Relaxed structures: P63/mmc Hf3Al3C5(0001) on C2/m Nb6C5(021)

13 cells of Hf3Al3C5(0001) on 3 of Nb6C5(021), with [1-100] along [100]; the film is strained by −2.5% and −4.5% in the plane and +2.0% along its normal. The learned potential PET-MAD placed the film on the substrate, for up to three pairs of terminations. DFT then relaxed up to 6 Å on each side of the interface, with the rest of the substrate held and the rest of the film rigid, and the same atoms of each slab alone.

The interface (39 Al, 125 C, 39 Hf and 72 Nb atoms), relaxed in r2SCAN+rVV10:
275
Lattice="5.4779 0 0 -2.6905 20.9909 0 0 0 40.32" pbc="T T F"
Nb 0.195 5.594 6.644
Nb -0.702 12.591 6.644
Nb -1.599 19.588 6.644
C 1.035 3.77 6.83
C 0.138 10.767 6.83
C -0.759 17.764 6.83
Nb 1.857 1.804 7.231
C 1.825 6.654 7.244
Nb 0.96 8.801 7.231
C 0.928 13.651 7.244
Nb 0.063 15.798 7.231
C 0.031 20.648 7.244
Nb 2.755 4.66 7.762
Nb 1.858 11.657 7.762
Nb 0.962 18.654 7.762
C 3.626 2.627 7.87
C 2.73 9.624 7.87
C 1.833 16.621 7.87
Nb 4.421 0.566 8.274
Nb 3.525 7.563 8.274
Nb 2.628 14.56 8.274
C 4.598 5.586 8.454
C 3.701 12.583 8.454
C 2.805 19.58 8.454
Nb -0.141 3.508 8.735
Nb -1.037 10.505 8.735
Nb -1.934 17.502 8.735
C 0.892 1.562 9.064
C -0.005 8.559 9.064
C -0.902 15.556 9.064
Nb 0.86 6.586 9.379
Nb -0.037 13.583 9.379
Nb -0.934 20.58 9.379
Nb 2.771 2.462 10.045
Nb 1.874 9.459 10.045
Nb 0.978 16.456 10.045
C 3.639 0.493 10.221
C 2.742 7.49 10.221
C 1.845 14.486 10.221
Nb 3.733 5.503 10.554
Nb 2.836 12.5 10.554
Nb 1.939 19.497 10.554
C 4.564 3.455 10.812
C 3.667 10.452 10.812
C 2.771 17.449 10.812
Nb 0.036 1.477 11.025
Nb -0.861 8.474 11.025
Nb -1.758 15.471 11.025
C -0.01 6.409 11.41
C -0.907 13.406 11.41
C -1.804 20.403 11.41
Nb 0.864 4.349 11.77
Nb -0.033 11.346 11.77
Nb -0.93 18.343 11.77
C 1.818 2.368 11.997
C 0.921 9.365 11.997
C 0.024 16.362 11.997
Nb 2.627 0.311 12.225
Nb 1.73 7.308 12.225
Nb 0.833 14.305 12.225
C 2.739 5.342 12.568
C 1.842 12.339 12.568
C 0.945 19.336 12.568
Nb 3.603 3.401 12.801
Nb 2.706 10.398 12.801
Nb 1.809 17.395 12.801
Nb 4.614 6.22 13.491
Nb 3.717 13.217 13.491
Nb 2.82 20.214 13.491
C 0 4.279 13.724
C -0.897 11.276 13.724
C -1.794 18.272 13.724
Nb 1.009 2.313 14.066
Nb 0.112 9.31 14.066
Nb -0.784 16.307 14.066
C 1.818 0.255 14.294
C 0.921 7.252 14.294
C 0.024 14.249 14.294
Nb 1.871 5.278 14.525
Nb 0.979 12.281 14.511
Nb 0.09 19.277 14.516
C 2.727 3.197 14.918
C 1.839 10.21 14.881
C 0.952 17.209 14.889
Nb 1.819 15.142 15.25
Nb 3.58 1.129 15.308
Nb 2.691 8.143 15.266
C 3.639 6.157 15.473
C 2.76 13.159 15.465
C 1.868 20.156 15.493
Nb 4.463 4.081 15.742
Nb 3.571 11.099 15.708
Nb 2.695 18.101 15.723
C -0.933 9.133 16.042
C -1.798 16.127 16.044
C -0.04 2.114 16.085
Nb -0.075 7.181 16.233
Nb -0.934 14.175 16.236
Nb 0.859 0.195 16.285
Nb 0.95 10.032 16.925
Nb 0.092 17.005 16.919
Nb 1.818 3.023 16.994
C 1.792 8.089 17.201
C 0.943 15.062 17.181
C 2.726 1.056 17.276
Nb 2.803 6.124 17.523
Nb 1.982 13.111 17.529
Nb 1.141 20.077 17.605
C 3.581 4.026 17.808
C 2.73 11.043 17.77
C 1.918 18.03 17.785
Nb 3.727 9.072 18.049
Nb 2.875 16.042 18.022
Nb 4.628 2.036 18.12
C 4.515 6.984 18.368
C 3.667 13.969 18.371
C -2.638 20.956 18.388
Nb -0.182 4.97 18.688
Nb -0.995 11.924 18.742
Nb -1.755 18.935 18.769
Nb 0.78 7.888 19.049
C -0.027 10.005 18.958
Nb -0.052 14.815 19.04
C -0.887 16.921 19.038
Nb 1.825 0.783 19.176
C 0.796 2.899 19.207
C 1.616 6.018 19.524
C 0.87 12.906 19.515
Nb 2.414 4.157 19.617
Nb 1.692 11.021 19.645
Nb 0.902 17.838 19.616
C 0.12 19.846 19.652
Al 3.738 1.428 21.411
Al 0.927 2.858 21.449
Al 3.831 7.889 21.441
Al -1.772 17.584 21.402
Al 4.021 4.645 21.548
Al 1.108 6.233 21.481
Al 0.97 9.267 21.546
Al 3.861 11.079 21.451
Al 0.938 12.849 21.507
Al -1.692 14.308 21.491
Al 0.966 15.824 21.51
Al -1.777 20.617 21.521
Al 0.901 19.415 21.587
C 1.899 11.053 22.077
C 1.815 17.604 22.125
C 2.012 4.511 22.155
C 1.885 1.307 22.266
C 4.692 2.971 22.404
C -0.726 6.273 22.376
C 2.005 7.794 22.425
C -0.813 9.456 22.407
C -0.824 12.704 22.427
C 1.954 14.311 22.387
C -0.873 15.948 22.39
C 1.925 20.83 22.402
C -0.87 19.135 22.482
Hf 0.067 1.373 23.832
Hf 2.848 2.989 23.792
Hf 0.132 4.59 23.846
Hf 2.893 6.229 23.808
Hf 2.862 9.426 23.81
Hf 0.089 11.063 23.813
Hf 2.85 12.694 23.814
Hf 2.834 15.903 23.813
Hf 0.06 17.532 23.791
Hf 0.134 7.821 23.866
Hf 0.093 14.304 23.859
Hf 2.823 19.149 23.854
Hf 0.087 20.77 23.854
C 3.721 1.384 25.12
C 1.014 2.991 25.119
C 3.765 4.591 25.099
C 1.035 6.205 25.121
C 3.757 7.829 25.124
C 1.022 9.456 25.119
C 3.755 11.067 25.105
C 1.012 12.677 25.119
C -1.746 14.298 25.118
C 1.002 15.918 25.118
C -1.743 17.529 25.121
C 0.999 19.141 25.134
C -1.732 20.749 25.139
Hf 1.895 1.379 26.496
Hf 4.649 2.987 26.503
Hf 1.921 4.599 26.488
Hf 4.661 6.215 26.502
Hf 1.925 7.832 26.507
Hf -0.819 9.447 26.501
Hf 1.92 11.064 26.481
Hf -0.82 12.676 26.502
Hf 1.917 14.292 26.502
Hf -0.823 15.911 26.501
Hf 1.919 17.522 26.485
Hf -0.813 19.134 26.509
Hf 1.93 20.75 26.506
C 0.067 1.373 27.855
C 2.81 2.988 27.855
C 0.074 4.603 27.855
C 2.817 6.217 27.855
C 0.082 7.832 27.855
C 2.825 9.447 27.855
C 0.089 11.061 27.855
C 2.832 12.676 27.855
C 0.097 14.291 27.855
C 2.84 15.905 27.855
C 0.104 17.52 27.855
C 2.847 19.135 27.855
C 0.112 20.75 27.855
Hf 3.71 1.374 29.177
Hf 0.974 2.988 29.177
Hf 3.717 4.603 29.177
Hf 0.982 6.218 29.177
Hf 3.725 7.832 29.177
Hf 0.989 9.447 29.177
Hf 3.732 11.062 29.177
Hf 0.997 12.676 29.177
Hf -1.738 14.291 29.177
Hf 1.004 15.906 29.177
Hf -1.731 17.52 29.177
Hf 1.012 19.135 29.177
Hf -1.724 20.75 29.177
C 1.887 1.375 30.581
C 4.63 2.99 30.581
C 1.894 4.604 30.581
C 4.637 6.219 30.581
C 1.902 7.834 30.581
C -0.833 9.448 30.581
C 1.909 11.063 30.581
C -0.826 12.678 30.581
C 1.917 14.292 30.581
C -0.819 15.907 30.581
C 1.924 17.522 30.581
C -0.811 19.136 30.581
C 1.932 20.751 30.581
Al 0.057 1.376 31.515
Al 2.799 2.991 31.515
Al 0.064 4.606 31.515
Al 2.807 6.221 31.515
Al 0.072 7.835 31.515
Al 2.814 9.45 31.515
Al 0.079 11.065 31.515
Al 2.822 12.679 31.515
Al 0.086 14.294 31.515
Al 2.829 15.909 31.515
Al 0.094 17.523 31.515
Al 2.837 19.138 31.515
Al 0.101 20.753 31.515
C 0.05 1.372 33.468
C 2.792 2.987 33.468
C 0.057 4.601 33.468
C 2.8 6.216 33.468
C 0.065 7.831 33.468
C 2.807 9.445 33.468
C 0.072 11.06 33.468
C 2.815 12.675 33.468
C 0.079 14.29 33.468
C 2.822 15.904 33.468
C 0.087 17.519 33.468
C 2.829 19.134 33.468
C 0.094 20.748 33.468
Al 1.894 1.375 33.756
Al 4.636 2.99 33.756
Al 1.901 4.604 33.756
Al 4.644 6.219 33.756
Al 1.909 7.834 33.756
Al -0.827 9.448 33.756
Al 1.916 11.063 33.756
Al -0.819 12.678 33.756
Al 1.923 14.292 33.756
Al -0.812 15.907 33.756
Al 1.931 17.522 33.756
Al -0.804 19.136 33.756
Al 1.938 20.751 33.756

The strained slab of P63/mmc Hf3Al3C5(0001) alone (39 Al, 65 C and 39 Hf atoms), relaxed in r2SCAN+rVV10:
143
Lattice="5.4779 0 0 -2.6905 20.9909 0 0 0 25.6" pbc="T T F"
Al 3.712 1.341 6.665
Al 0.979 2.957 6.665
Al 3.72 4.573 6.665
Al 0.986 6.187 6.664
Al 3.728 7.801 6.663
Al 0.993 9.416 6.664
Al 3.736 11.03 6.664
Al 0.999 12.644 6.665
Al -1.734 14.26 6.665
Al 1.006 15.876 6.665
Al -1.725 17.491 6.663
Al 1.012 19.104 6.663
Al -1.718 20.717 6.663
C 1.879 1.341 7.435
C 4.622 2.956 7.429
C 1.887 4.571 7.434
C 4.63 6.186 7.434
C 1.895 7.801 7.434
C -0.841 9.415 7.434
C 1.902 11.03 7.434
C -0.833 12.644 7.434
C 1.909 14.26 7.43
C -0.826 15.874 7.435
C 1.917 17.489 7.431
C -0.818 19.103 7.441
C 1.925 20.718 7.432
Hf 0.064 1.342 8.966
Hf 2.807 2.958 8.967
Hf 0.072 4.573 8.967
Hf 2.814 6.187 8.967
Hf 0.079 7.802 8.966
Hf 2.821 9.416 8.967
Hf 0.086 11.031 8.967
Hf 2.829 12.646 8.967
Hf 0.094 14.261 8.967
Hf 2.837 15.876 8.966
Hf 0.101 17.491 8.967
Hf 2.844 19.105 8.966
Hf 0.108 20.718 8.967
C 3.706 1.343 10.248
C 0.971 2.957 10.247
C 3.713 4.571 10.248
C 0.978 6.186 10.248
C 3.721 7.801 10.248
C 0.986 9.416 10.248
C 3.728 11.031 10.248
C 0.993 12.645 10.248
C -1.742 14.26 10.247
C 1.001 15.874 10.248
C -1.735 17.489 10.248
C 1.008 19.104 10.248
C -1.728 20.719 10.248
Hf 1.876 1.342 11.623
Hf 4.619 2.957 11.623
Hf 1.883 4.572 11.623
Hf 4.626 6.186 11.623
Hf 1.891 7.801 11.623
Hf -0.845 9.415 11.623
Hf 1.898 11.03 11.623
Hf -0.837 12.645 11.623
Hf 1.906 14.26 11.623
Hf -0.83 15.874 11.623
Hf 1.913 17.489 11.623
Hf -0.822 19.104 11.623
Hf 1.92 20.718 11.623
C 0.048 1.342 12.98
C 2.791 2.956 12.98
C 0.055 4.571 12.98
C 2.798 6.186 12.98
C 0.063 7.8 12.98
C 2.806 9.415 12.98
C 0.07 11.03 12.98
C 2.813 12.644 12.98
C 0.078 14.259 12.98
C 2.821 15.874 12.98
C 0.085 17.488 12.98
C 2.828 19.103 12.98
C 0.093 20.718 12.98
Hf 3.691 1.342 14.302
Hf 0.955 2.957 14.302
Hf 3.698 4.571 14.302
Hf 0.963 6.186 14.302
Hf 3.706 7.801 14.302
Hf 0.97 9.415 14.302
Hf 3.713 11.03 14.302
Hf 0.978 12.645 14.302
Hf -1.758 14.26 14.302
Hf 0.985 15.874 14.302
Hf -1.75 17.489 14.302
Hf 0.993 19.104 14.302
Hf -1.743 20.718 14.302
C 1.868 1.343 15.705
C 4.611 2.958 15.705
C 1.875 4.573 15.705
C 4.618 6.187 15.705
C 1.883 7.802 15.705
C -0.852 9.417 15.705
C 1.89 11.031 15.705
C -0.845 12.646 15.705
C 1.898 14.261 15.705
C -0.837 15.875 15.705
C 1.905 17.49 15.705
C -0.83 19.105 15.705
C 1.913 20.72 15.705
Al 0.038 1.345 16.639
Al 2.78 2.959 16.639
Al 0.045 4.574 16.639
Al 2.788 6.189 16.639
Al 0.053 7.804 16.639
Al 2.795 9.418 16.639
Al 0.06 11.033 16.639
Al 2.803 12.648 16.639
Al 0.067 14.262 16.639
Al 2.81 15.877 16.639
Al 0.075 17.492 16.639
Al 2.817 19.106 16.639
Al 0.082 20.721 16.639
C 0.031 1.341 18.593
C 2.773 2.955 18.593
C 0.038 4.57 18.593
C 2.781 6.184 18.593
C 0.046 7.799 18.593
C 2.788 9.414 18.593
C 0.053 11.029 18.593
C 2.796 12.643 18.593
C 0.06 14.258 18.593
C 2.803 15.873 18.593
C 0.068 17.487 18.593
C 2.811 19.102 18.593
C 0.075 20.717 18.593
Al 1.875 1.343 18.88
Al 4.617 2.958 18.88
Al 1.882 4.573 18.88
Al 4.625 6.187 18.88
Al 1.89 7.802 18.88
Al -0.846 9.417 18.88
Al 1.897 11.031 18.88
Al -0.838 12.646 18.88
Al 1.905 14.261 18.88
Al -0.831 15.875 18.88
Al 1.912 17.49 18.88
Al -0.823 19.105 18.88
Al 1.919 20.72 18.88

The interface (39 Al, 125 C, 39 Hf and 72 Nb atoms), relaxed in r2SCAN+rVV10:
275
Lattice="5.4779 0 0 -2.6905 20.9909 0 0 0 40.96" pbc="T T F"
C 3.879 4.611 6.766
C 2.982 11.608 6.766
C 2.085 18.605 6.766
Nb 4.654 2.847 7.089
Nb 3.757 9.844 7.089
Nb 2.86 16.841 7.089
Nb 0.039 5.625 7.699
Nb -0.857 12.622 7.699
Nb -1.754 19.619 7.699
C 0.904 3.679 7.782
C 0.007 10.676 7.782
C -0.89 17.673 7.782
Nb 1.814 1.721 8.322
C 1.815 6.708 8.307
Nb 0.918 8.717 8.322
C 0.919 13.705 8.307
Nb 0.021 15.714 8.322
C 0.022 20.702 8.307
Nb 2.746 4.697 8.497
Nb 1.849 11.694 8.497
Nb 0.952 18.691 8.497
C 3.638 2.643 8.953
C 2.741 9.64 8.953
C 1.844 16.637 8.953
Nb 4.445 0.549 9.338
Nb 3.548 7.546 9.338
Nb 2.651 14.543 9.338
C 4.55 5.578 9.548
C 3.653 12.575 9.548
C 2.756 19.572 9.548
Nb -0.121 3.539 9.891
Nb -1.018 10.535 9.891
Nb -1.915 17.532 9.891
C 0.906 1.56 10.172
C 0.009 8.557 10.172
C -0.887 15.554 10.172
Nb 0.863 6.593 10.458
Nb -0.034 13.59 10.458
Nb -0.93 20.587 10.458
Nb 2.786 2.45 11.092
Nb 1.889 9.447 11.092
Nb 0.992 16.444 11.092
C 3.637 0.49 11.305
C 2.74 7.487 11.305
C 1.844 14.484 11.305
Nb 3.743 5.52 11.642
Nb 2.846 12.517 11.642
Nb 1.949 19.514 11.642
C 4.547 3.458 11.911
C 3.65 10.455 11.911
C 2.753 17.452 11.911
Nb 0.038 1.472 12.118
Nb -0.859 8.47 12.118
Nb -1.756 15.466 12.118
C 0 6.414 12.486
C -0.897 13.411 12.486
C -1.794 20.408 12.486
Nb 0.864 4.349 12.853
Nb -0.033 11.346 12.853
Nb -0.93 18.343 12.853
C 1.818 2.368 13.08
C 0.921 9.365 13.08
C 0.024 16.362 13.08
Nb 2.627 0.311 13.308
Nb 1.73 7.308 13.308
Nb 0.833 14.305 13.308
C 2.739 5.342 13.651
C 1.842 12.339 13.651
C 0.945 19.336 13.651
Nb 3.603 3.401 13.884
Nb 2.706 10.398 13.884
Nb 1.809 17.395 13.884
Nb 4.614 6.22 14.574
Nb 3.717 13.217 14.574
Nb 2.82 20.214 14.574
C 0 4.279 14.807
C -0.897 11.276 14.807
C -1.794 18.272 14.807
Nb -0.78 16.306 15.145
Nb 1.033 2.321 15.172
Nb 0.105 9.295 15.159
C 1.827 0.254 15.376
C 0.897 7.235 15.405
C 0.019 14.241 15.363
Nb 1.877 5.266 15.607
Nb 0.972 12.264 15.601
Nb 0.09 19.265 15.608
C 2.768 3.208 15.997
C 1.841 10.194 15.964
C 0.959 17.197 15.954
Nb 1.798 15.133 16.328
Nb 3.621 1.143 16.352
Nb 2.671 8.107 16.383
C 3.643 6.14 16.61
C 2.75 13.155 16.558
C 1.881 20.154 16.567
Nb 3.59 11.085 16.748
Nb 2.717 18.07 16.746
Nb 4.504 4.092 16.768
C -0.955 9.095 17.135
C -1.815 16.096 17.112
C 0.024 2.112 17.158
Nb 0.891 0.158 17.343
Nb -0.933 14.184 17.337
Nb -0.056 7.175 17.407
Nb 0.929 10.074 18.018
Nb 0.083 17.053 18.015
Nb 1.927 3.032 18.097
C 2.792 1.054 18.284
C 1.794 8.037 18.307
C 0.93 15.059 18.25
Nb 1.979 13.047 18.584
Nb 1.116 20.018 18.57
Nb 2.909 5.994 18.69
C 3.746 4.023 18.932
C 2.716 11.046 18.913
C 1.837 18.008 18.923
Nb 4.674 2.056 19.112
Nb 3.583 9.068 19.087
Nb 2.768 15.998 19.085
C 3.666 13.979 19.449
Nb -0.98 11.942 19.586
Nb -1.853 18.827 19.581
C 2.788 20.915 19.551
C 4.498 6.92 19.694
Nb 0.039 4.838 19.814
C -0.128 10.028 20.01
C -0.904 16.905 20.013
Nb 1.82 0.806 20.104
Nb 0.69 8.129 20.119
Nb -0.053 14.972 20.119
C 1.065 2.886 20.163
Al 4.726 0.552 21.905
Al 2.043 5.427 21.898
Al 2.146 11.872 21.922
Al 2.135 15.065 21.933
Al 4.673 3.637 22.019
Al -0.799 6.862 21.953
Al -0.618 10.248 21.958
Al -0.74 13.256 22.048
Al -0.773 16.844 21.99
Al 2.091 18.309 21.958
Al -0.739 19.82 22.002
Al 1.87 2.43 22.061
Al 2.279 8.638 22.061
C 2.809 0.615 22.56
C 0.184 15.047 22.581
C 0.176 5.304 22.746
C 0.284 8.511 22.651
C 2.899 3.832 22.9
C 2.972 6.969 22.905
C 3.036 10.257 22.874
C 0.302 11.787 22.91
C 2.953 13.45 22.902
C 2.941 16.689 22.904
C 0.246 18.308 22.871
C 2.91 19.939 22.911
C 0.105 2.131 22.956
Hf 1.044 0.535 24.289
Hf 3.805 2.155 24.337
Hf 1.071 3.774 24.342
Hf 3.832 5.366 24.326
Hf 1.136 6.984 24.283
Hf 3.894 8.586 24.336
Hf 1.173 10.223 24.296
Hf 1.153 13.419 24.296
Hf -1.624 15.058 24.297
Hf 1.137 16.685 24.29
Hf -1.616 18.299 24.343
Hf 1.134 19.885 24.304
Hf 3.898 11.815 24.357
C 4.72 0.532 25.607
C 1.981 2.143 25.617
C 4.725 3.749 25.625
C 2.009 5.375 25.61
C -0.699 6.983 25.609
C 2.05 8.584 25.593
C -0.679 10.199 25.612
C 2.045 11.823 25.613
C -0.691 13.448 25.608
C 2.042 15.061 25.594
C -0.698 16.668 25.606
C 2.022 18.29 25.604
C -0.704 19.91 25.608
Hf 2.9 0.522 26.972
Hf 0.166 2.135 26.997
Hf 2.911 3.753 26.997
Hf 0.185 5.371 26.986
Hf 2.937 6.98 26.992
Hf 0.209 8.593 26.978
Hf 2.949 10.208 26.991
Hf 0.213 11.826 26.995
Hf 2.948 13.441 26.989
Hf 0.209 15.058 26.967
Hf 2.947 16.669 26.988
Hf 0.207 18.284 26.989
Hf -2.53 19.902 26.991
C 1.084 0.522 28.344
C 3.827 2.137 28.344
C 1.091 3.752 28.344
C 3.834 5.366 28.344
C 1.099 6.981 28.344
C 3.841 8.596 28.344
C 1.106 10.21 28.344
C 3.849 11.825 28.344
C 1.114 13.44 28.344
C -1.621 15.055 28.344
C 1.121 16.669 28.344
C -1.614 18.284 28.344
C 1.129 19.899 28.344
Hf 4.727 0.523 29.666
Hf 1.991 2.138 29.666
Hf 4.734 3.752 29.666
Hf 1.999 5.367 29.666
Hf -0.737 6.982 29.666
Hf 2.006 8.596 29.666
Hf -0.729 10.211 29.666
Hf 2.014 11.826 29.666
Hf -0.722 13.44 29.666
Hf 2.021 15.055 29.666
Hf -0.714 16.67 29.666
Hf 2.029 18.284 29.666
Hf -0.707 19.899 29.666
C 2.904 0.524 31.07
C 0.169 2.139 31.07
C 2.911 3.753 31.07
C 0.176 5.368 31.07
C 2.919 6.983 31.07
C 0.184 8.597 31.07
C 2.926 10.212 31.07
C 0.191 11.827 31.07
C 2.934 13.441 31.07
C 0.198 15.056 31.07
C 2.941 16.671 31.07
C 0.206 18.285 31.07
C -2.529 19.9 31.07
Al 1.073 0.526 32.004
Al 3.816 2.14 32.004
Al 1.081 3.755 32.004
Al 3.824 5.37 32.004
Al 1.088 6.984 32.004
Al 3.831 8.599 32.004
Al 1.096 10.214 32.004
Al 3.839 11.828 32.004
Al 1.103 13.443 32.004
Al -1.632 15.058 32.004
Al 1.111 16.672 32.004
Al -1.624 18.287 32.004
Al 1.118 19.902 32.004
C 1.067 0.521 33.957
C 3.809 2.136 33.957
C 1.074 3.751 33.957
C 3.817 5.365 33.957
C 1.081 6.98 33.957
C 3.824 8.595 33.957
C 1.089 10.209 33.957
C 3.832 11.824 33.957
C 1.096 13.439 33.957
C -1.639 15.053 33.957
C 1.104 16.668 33.957
C -1.631 18.283 33.957
C 1.111 19.897 33.957
Al 2.911 0.524 34.245
Al 0.175 2.139 34.245
Al 2.918 3.753 34.245
Al 0.183 5.368 34.245
Al 2.926 6.983 34.245
Al 0.19 8.597 34.245
Al 2.933 10.212 34.245
Al 0.198 11.827 34.245
Al 2.94 13.441 34.245
Al 0.205 15.056 34.245
Al 2.948 16.671 34.245
Al 0.213 18.285 34.245
Al -2.523 19.9 34.245
